Relaxed structures from a DFT study of Al(CH3CH(CH2)CH3)Br2 adsorbed on Al-terminated Al3Ti(110)

They can include metastable forms and reference structures, such as a clean host or a free molecule. Learned potentials proposed many of the starting structures, and made any amorphous part.

A slab (Al67Br2C4H9Ti18), relaxed in rev-vdW-DF2 with the first 48 atoms held:
100
Lattice="10.842 0 0 -2.7105 12.9145 0 0 0 27.5" pbc="T T F"
Al 1.355 2.152 6
Al 4.066 2.152 6
Al 6.776 2.152 6
Al 9.487 2.152 6
Al -1.355 6.457 6
Al 1.355 6.457 6
Al 4.066 6.457 6
Al 6.776 6.457 6
Al -1.355 10.762 6
Al 1.355 10.762 6
Al 4.066 10.762 6
Al 6.776 10.762 6
Al 0 0 7.355
Ti 2.711 0 7.355
Al 5.421 0 7.355
Ti 8.132 0 7.355
Ti 0 4.305 7.355
Al 2.71 4.305 7.355
Ti 5.421 4.305 7.355
Al 8.132 4.305 7.355
Al 0 8.61 7.355
Ti 2.711 8.61 7.355
Al 5.421 8.61 7.355
Ti 8.131 8.61 7.355
Al 1.355 2.152 8.71
Al 4.066 2.152 8.71
Al 6.776 2.152 8.71
Al 9.487 2.152 8.71
Al -1.355 6.457 8.71
Al 1.355 6.457 8.71
Al 4.066 6.457 8.71
Al 6.776 6.457 8.71
Al -1.355 10.762 8.71
Al 1.355 10.762 8.71
Al 4.066 10.762 8.71
Al 6.776 10.762 8.71
Ti 0 0 10.066
Al 2.711 0 10.066
Ti 5.421 0 10.066
Al 8.132 0 10.066
Al 0 4.305 10.066
Ti 2.71 4.305 10.066
Al 5.421 4.305 10.066
Ti 8.132 4.305 10.066
Ti 0 8.61 10.066
Al 2.711 8.61 10.066
Ti 5.421 8.61 10.066
Al 8.131 8.61 10.066
Al 1.355 2.152 11.398
Al 4.064 2.155 11.379
Al 6.77 2.158 11.428
Al 9.485 2.154 11.385
Al 6.77 6.449 11.429
Al 1.353 6.46 11.406
Al 4.064 6.456 11.379
Al 9.484 6.453 11.378
Al -1.351 10.761 11.411
Al 1.361 10.768 11.408
Al 4.07 10.762 11.41
Al 6.779 10.759 11.411
Ti 2.712 0.003 12.776
Ti 8.143 0.007 12.777
Ti -0.009 4.306 12.766
Ti 5.393 4.304 12.83
Ti 2.712 8.617 12.779
Ti 8.143 8.597 12.775
Al 2.676 4.309 12.92
Al 5.432 0.03 12.979
Al 8.12 4.306 12.964
Al 0.009 8.629 12.961
Al 5.431 8.589 12.987
Al -2.704 12.893 12.964
Al 1.344 2.148 14.044
Al 4.023 2.149 13.991
Al 9.513 2.144 14.024
Al -1.324 6.465 14.014
Al 4.02 6.469 13.996
Al 1.348 6.456 14.058
Al -1.354 10.758 14.069
Al 1.363 10.768 14.063
Al 4.077 10.777 14.065
Al 6.781 10.753 14.068
Al 6.801 2.143 14.182
Al 6.797 6.467 14.18
Al 5.292 4.322 15.629
H 2.221 3.83 16.022
Br 6.92 6.169 16.645
Br 6.706 2.388 16.677
H 3.552 1.905 16.979
C 3.927 4.667 17.048
H 3.712 5.752 16.962
C 2.606 3.886 17.064
H 1.864 1.883 17.541
H 1.347 5.62 17.498
C 2.804 2.457 17.572
H 0.575 4.058 17.869
C 1.531 4.606 17.887
H 4.445 4.553 18.02
H 3.16 2.467 18.616
H 1.85 4.703 18.938

A slab (Al67Br2C4H9Ti18), relaxed in rev-vdW-DF2 with the first 48 atoms held:
100
Lattice="10.842 0 0 -2.7105 12.9145 0 0 0 27.5" pbc="T T F"
Al 1.355 2.152 6
Al 4.066 2.152 6
Al 6.776 2.152 6
Al 9.487 2.152 6
Al -1.355 6.457 6
Al 1.355 6.457 6
Al 4.066 6.457 6
Al 6.776 6.457 6
Al -1.355 10.762 6
Al 1.355 10.762 6
Al 4.066 10.762 6
Al 6.776 10.762 6
Al 0 0 7.355
Ti 2.711 0 7.355
Al 5.421 0 7.355
Ti 8.132 0 7.355
Ti 0 4.305 7.355
Al 2.71 4.305 7.355
Ti 5.421 4.305 7.355
Al 8.132 4.305 7.355
Al 0 8.61 7.355
Ti 2.711 8.61 7.355
Al 5.421 8.61 7.355
Ti 8.131 8.61 7.355
Al 1.355 2.152 8.71
Al 4.066 2.152 8.71
Al 6.776 2.152 8.71
Al 9.487 2.152 8.71
Al -1.355 6.457 8.71
Al 1.355 6.457 8.71
Al 4.066 6.457 8.71
Al 6.776 6.457 8.71
Al -1.355 10.762 8.71
Al 1.355 10.762 8.71
Al 4.066 10.762 8.71
Al 6.776 10.762 8.71
Ti 0 0 10.066
Al 2.711 0 10.066
Ti 5.421 0 10.066
Al 8.132 0 10.066
Al 0 4.305 10.066
Ti 2.71 4.305 10.066
Al 5.421 4.305 10.066
Ti 8.132 4.305 10.066
Ti 0 8.61 10.066
Al 2.711 8.61 10.066
Ti 5.421 8.61 10.066
Al 8.131 8.61 10.066
Al 4.059 2.144 11.43
Al 6.773 2.148 11.379
Al 1.353 2.151 11.379
Al 9.485 2.155 11.406
Al -1.35 6.463 11.408
Al 1.359 6.457 11.41
Al 4.068 6.454 11.411
Al 6.78 6.455 11.411
Al -1.357 10.765 11.378
Al 1.349 10.768 11.428
Al 4.064 10.764 11.385
Al 6.776 10.762 11.397
Ti 2.682 -0.001 12.831
Ti 8.122 0.001 12.766
Ti 0.001 4.312 12.779
Ti 5.432 4.292 12.776
Ti 2.721 8.616 12.777
Ti 8.132 8.612 12.776
Al 10.807 0.004 12.919
Al 5.409 0.001 12.965
Al 2.72 4.284 12.987
Al 8.14 4.323 12.961
Al 0.011 8.639 12.979
Al 5.427 8.587 12.964
Al 1.309 2.163 13.995
Al 6.806 2.159 14.015
Al -1.398 10.758 13.989
Al 4.092 10.753 14.024
Al 6.764 10.757 14.043
Al 9.479 2.151 14.058
Al 4.069 6.448 14.068
Al -1.348 6.463 14.063
Al 1.366 6.472 14.065
Al 6.777 6.452 14.069
Al 4.086 2.161 14.181
Al 1.379 10.753 14.181
Al 2.578 0.014 15.632
H 7.641 12.396 16.013
Br 4.186 1.866 16.649
Br 1.292 11.002 16.676
C 1.202 0.336 17.046
H 0.97 1.417 16.965
H -1.839 10.481 16.954
C 8.025 12.448 17.056
H 9.448 1.243 17.506
H 7.314 10.429 17.515
C 8.246 11.017 17.551
C 9.65 0.228 17.886
H 5.993 12.579 17.864
H 1.719 0.225 18.02
H -2.24 11.025 18.595
H 9.968 0.32 18.937

A slab (Al67Br2C4H9Ti18), relaxed in rev-vdW-DF2 with the first 48 atoms held:
100
Lattice="10.842 0 0 -2.7105 12.9145 0 0 0 27.5" pbc="T T F"
Al 1.355 2.152 6
Al 4.066 2.152 6
Al 6.776 2.152 6
Al 9.487 2.152 6
Al -1.355 6.457 6
Al 1.355 6.457 6
Al 4.066 6.457 6
Al 6.776 6.457 6
Al -1.355 10.762 6
Al 1.355 10.762 6
Al 4.066 10.762 6
Al 6.776 10.762 6
Al 0 0 7.355
Ti 2.711 0 7.355
Al 5.421 0 7.355
Ti 8.132 0 7.355
Ti 0 4.305 7.355
Al 2.71 4.305 7.355
Ti 5.421 4.305 7.355
Al 8.132 4.305 7.355
Al 0 8.61 7.355
Ti 2.711 8.61 7.355
Al 5.421 8.61 7.355
Ti 8.131 8.61 7.355
Al 1.355 2.152 8.71
Al 4.066 2.152 8.71
Al 6.776 2.152 8.71
Al 9.487 2.152 8.71
Al -1.355 6.457 8.71
Al 1.355 6.457 8.71
Al 4.066 6.457 8.71
Al 6.776 6.457 8.71
Al -1.355 10.762 8.71
Al 1.355 10.762 8.71
Al 4.066 10.762 8.71
Al 6.776 10.762 8.71
Ti 0 0 10.066
Al 2.711 0 10.066
Ti 5.421 0 10.066
Al 8.132 0 10.066
Al 0 4.305 10.066
Ti 2.71 4.305 10.066
Al 5.421 4.305 10.066
Ti 8.132 4.305 10.066
Ti 0 8.61 10.066
Al 2.711 8.61 10.066
Ti 5.421 8.61 10.066
Al 8.131 8.61 10.066
Al 1.35 2.148 11.407
Al 4.062 2.155 11.41
Al 6.773 2.155 11.411
Al 9.482 2.153 11.41
Al -1.354 6.458 11.375
Al 1.357 6.456 11.403
Al 4.069 6.46 11.384
Al 6.783 6.463 11.43
Al -1.354 10.761 11.378
Al 1.356 10.764 11.407
Al 4.068 10.76 11.381
Al 6.782 10.756 11.43
Ti 2.71 0.001 12.777
Ti -0.001 4.3 12.776
Ti 5.41 4.318 12.779
Ti 2.719 8.609 12.771
Ti 8.16 8.611 12.814
Ti 5.411 12.908 12.777
Al 0.033 8.613 12.92
Al 5.415 0.02 12.965
Al 2.703 4.29 12.961
Al 8.122 4.33 12.988
Al 5.434 8.61 12.964
Al 8.121 12.886 12.981
Al -1.307 6.449 13.987
Al 4.041 6.45 14.022
Al -1.306 10.773 13.99
Al 4.041 10.772 14.019
Al 9.477 2.14 14.065
Al 1.348 2.15 14.062
Al 4.066 2.159 14.067
Al 6.774 2.162 14.067
Al 1.364 6.46 14.054
Al 1.366 10.764 14.061
Al 6.758 6.457 14.183
Al 6.759 10.762 14.187
Al 8.329 8.607 15.604
H -0.049 8.703 16.306
Br 6.812 6.768 16.672
Br 6.787 10.503 16.663
C -0.99 8.794 16.888
H -1.116 6.007 17.03
H -1.042 9.853 17.207
H 0.57 6.51 17.312
C -0.44 6.481 17.759
C -0.893 7.893 18.131
H -0.395 5.826 18.643
H 8.948 7.821 18.6
H 1.074 8.601 18.741
C 0.063 8.498 19.167
H -0.274 9.497 19.482
H 0.137 7.864 20.064

A slab (Al67Br2C4H9Ti18), relaxed in rev-vdW-DF2 with the first 48 atoms held:
100
Lattice="10.842 0 0 -2.7105 12.9145 0 0 0 27.5" pbc="T T F"
Al 1.355 2.152 6
Al 4.066 2.152 6
Al 6.776 2.152 6
Al 9.487 2.152 6
Al -1.355 6.457 6
Al 1.355 6.457 6
Al 4.066 6.457 6
Al 6.776 6.457 6
Al -1.355 10.762 6
Al 1.355 10.762 6
Al 4.066 10.762 6
Al 6.776 10.762 6
Al 0 0 7.355
Ti 2.711 0 7.355
Al 5.421 0 7.355
Ti 8.132 0 7.355
Ti 0 4.305 7.355
Al 2.71 4.305 7.355
Ti 5.421 4.305 7.355
Al 8.132 4.305 7.355
Al 0 8.61 7.355
Ti 2.711 8.61 7.355
Al 5.421 8.61 7.355
Ti 8.131 8.61 7.355
Al 1.355 2.152 8.71
Al 4.066 2.152 8.71
Al 6.776 2.152 8.71
Al 9.487 2.152 8.71
Al -1.355 6.457 8.71
Al 1.355 6.457 8.71
Al 4.066 6.457 8.71
Al 6.776 6.457 8.71
Al -1.355 10.762 8.71
Al 1.355 10.762 8.71
Al 4.066 10.762 8.71
Al 6.776 10.762 8.71
Ti 0 0 10.066
Al 2.711 0 10.066
Ti 5.421 0 10.066
Al 8.132 0 10.066
Al 0 4.305 10.066
Ti 2.71 4.305 10.066
Al 5.421 4.305 10.066
Ti 8.132 4.305 10.066
Ti 0 8.61 10.066
Al 2.711 8.61 10.066
Ti 5.421 8.61 10.066
Al 8.131 8.61 10.066
Al 1.361 2.146 11.43
Al 4.067 2.151 11.379
Al 6.777 2.154 11.408
Al 9.489 2.15 11.381
Al 1.351 6.457 11.41
Al 4.06 6.452 11.407
Al 6.772 6.459 11.41
Al 9.483 6.46 11.411
Al -1.349 10.768 11.43
Al 1.356 10.763 11.375
Al 4.067 10.761 11.402
Al 6.779 10.765 11.383
Ti 2.739 0.001 12.815
Ti 8.14 -0.001 12.77
Ti -0.011 4.297 12.777
Ti 5.42 4.306 12.777
Ti 2.709 8.604 12.776
Ti 8.12 8.623 12.778
Al 5.453 0.002 12.921
Al 0.012 0 12.963
Al 2.7 4.275 12.98
Al 8.125 4.324 12.965
Al -0.01 8.633 12.989
Al 5.413 8.594 12.96
Al 4.115 2.161 13.992
Al 9.462 2.162 14.02
Al 1.402 10.752 13.987
Al 6.75 10.754 14.021
Al 6.786 2.153 14.062
Al 1.345 6.443 14.065
Al -1.358 6.466 14.067
Al 4.057 6.454 14.062
Al 6.776 6.463 14.067
Al 4.074 10.763 14.053
Al 1.337 2.152 14.187
Al -1.375 10.76 14.181
Al 0.192 12.906 15.606
H 5.363 0.05 16.323
Br 1.381 1.903 16.664
Br -1.356 11.084 16.667
C 4.42 0.139 16.901
H 1.535 10.266 16.987
H 4.377 1.192 17.241
H 3.229 10.732 17.287
C 2.216 10.713 17.729
C 1.787 12.126 18.126
H 2.244 10.04 18.599
H 0.784 12.062 18.59
H 3.765 12.785 18.759
C 2.749 12.692 19.178
H 5.141 0.776 19.512
H 2.807 12.038 20.062
